Relaxed point defects in Li5AlO4 (Pmmn)

Each is one defect in a periodic cell, named by the atoms that it adds and removes. Nearby atoms may have rearranged, and its site needn't be the most stable one. Unless it was free, the lattice is the bulk crystal's, which may come from another functional.

One Al vacancy (Al11Li60O48, net moment 3 μB), relaxed in r2SCAN:
119
Lattice="-6.2723 6.385 4.5949 -6.2723 -6.385 4.5949 6.2723 -19.155 9.1898" pbc="T T T"
O -3.212 -1.596 2.599
Li 0.049 -6.195 3.405
Li -0.054 -3.587 3.444
Li -3.058 -3.527 3.404
Li -3.058 0.335 3.404
Al -4.703 -1.596 3.532
Li -1.555 -1.596 3.635
O -4.696 -6.496 4.53
O -4.703 -3.088 4.488
O -4.703 -0.104 4.488
O -4.696 3.304 4.53
O -1.561 -6.288 4.69
O -1.572 -3.312 4.661
Li -4.701 -4.804 5.526
Li -4.701 1.611 5.526
Al -1.571 -4.795 5.636
Li 0.074 -9.214 5.748
Li 0.074 -6.748 5.748
Li -6.17 -2.897 5.717
Li -3.229 -2.903 5.712
Li -6.17 -0.295 5.717
Li -3.229 -0.289 5.712
Li -3.212 -9.246 5.788
Li -6.196 -6.72 5.778
Li -3.212 -6.717 5.788
Li -6.196 3.528 5.778
O -0.093 -11.187 6.592
O -6.337 -4.762 6.57
O -3.067 -4.768 6.568
O -6.337 1.57 6.57
O -6.351 -1.596 7.117
O -3.059 -1.596 7.107
O 3.047 -14.366 7.218
O -6.183 -7.981 7.218
O -3.23 -7.981 7.224
O 0.083 -7.981 7.22
O -9.474 -1.596 7.223
Li -3.192 -12.581 7.995
Li -0.1 -12.443 8.033
Li -3.084 -9.97 8.041
Li -0.074 -9.906 8.017
Li -6.326 -5.991 8.039
Li -3.084 -5.993 8.041
Li -9.312 -3.526 8.028
Li -6.223 -3.382 8
Li -3.192 -3.382 7.995
Li -9.312 0.334 8.028
Al 1.56 -14.366 8.162
Al -4.708 -7.981 8.175
Li -1.584 -7.981 8.234
Al -10.965 -1.596 8.164
Li -1.543 -14.366 8.351
Li -7.874 -1.596 8.354
O 1.565 -15.851 9.125
O 1.565 -12.882 9.125
O -4.709 -9.465 9.15
O -4.709 -6.498 9.15
O -4.707 -12.81 9.162
O -4.707 -3.152 9.162
O -1.586 -16.054 9.277
O -1.586 -12.678 9.277
O -1.572 -9.697 9.261
O -7.845 -6.266 9.256
O -1.572 -6.266 9.261
O -7.833 -3.289 9.285
Li 1.57 -17.558 10.135
Al 4.716 -17.552 10.229
Al -1.577 -17.547 10.221
Al -1.577 -11.186 10.221
Al -7.843 -4.783 10.231
Li 3.076 -19.486 10.348
Li -3.218 -15.597 10.342
Li -3.218 -13.136 10.342
Li -4.709 -11.093 10.253
Li -4.709 -4.869 10.253
Li 0.074 -15.633 10.374
Li 3.071 -15.629 10.367
Li 0.074 -13.1 10.374
Li -6.237 -9.229 10.365
Li -3.181 -9.23 10.362
Li -6.237 -6.733 10.365
Li -3.181 -6.733 10.362
O -3.05 -17.568 11.185
O 3.227 -17.551 11.166
O -0.087 -17.55 11.163
O -6.366 -11.161 11.187
O -3.05 -11.164 11.185
O -0.087 -11.183 11.163
O -9.339 -4.81 11.163
O 0.078 -20.751 11.787
O -3.213 -14.366 11.816
O 0.096 -14.366 11.812
O -6.209 -7.981 11.823
Li -0.076 -22.683 12.592
Li -3.069 -18.825 12.627
Li -0.076 -18.82 12.592
Li -3.057 -16.291 12.613
Li -0.06 -16.298 12.623
Li -6.347 -12.441 12.612
Li -3.057 -12.441 12.613
Li -0.06 -12.435 12.623
Li -6.372 -9.905 12.628
Li -3.069 -9.907 12.627
Li -1.565 -20.751 12.84
Al -4.702 -14.366 12.755
Li -1.557 -14.366 12.843
O -4.701 -15.855 13.714
O -4.701 -12.878 13.714
O -1.56 -22.455 13.851
O -1.56 -19.048 13.851
O -1.557 -16.077 13.863
O -1.557 -12.655 13.863
Li -4.703 -17.559 14.73
Al -1.556 -17.566 14.824
Li -6.209 -15.633 14.94
Li -3.196 -15.631 14.943
Li -6.209 -13.099 14.94
Li -3.201 -19.489 14.962
O -3.045 -17.566 15.761
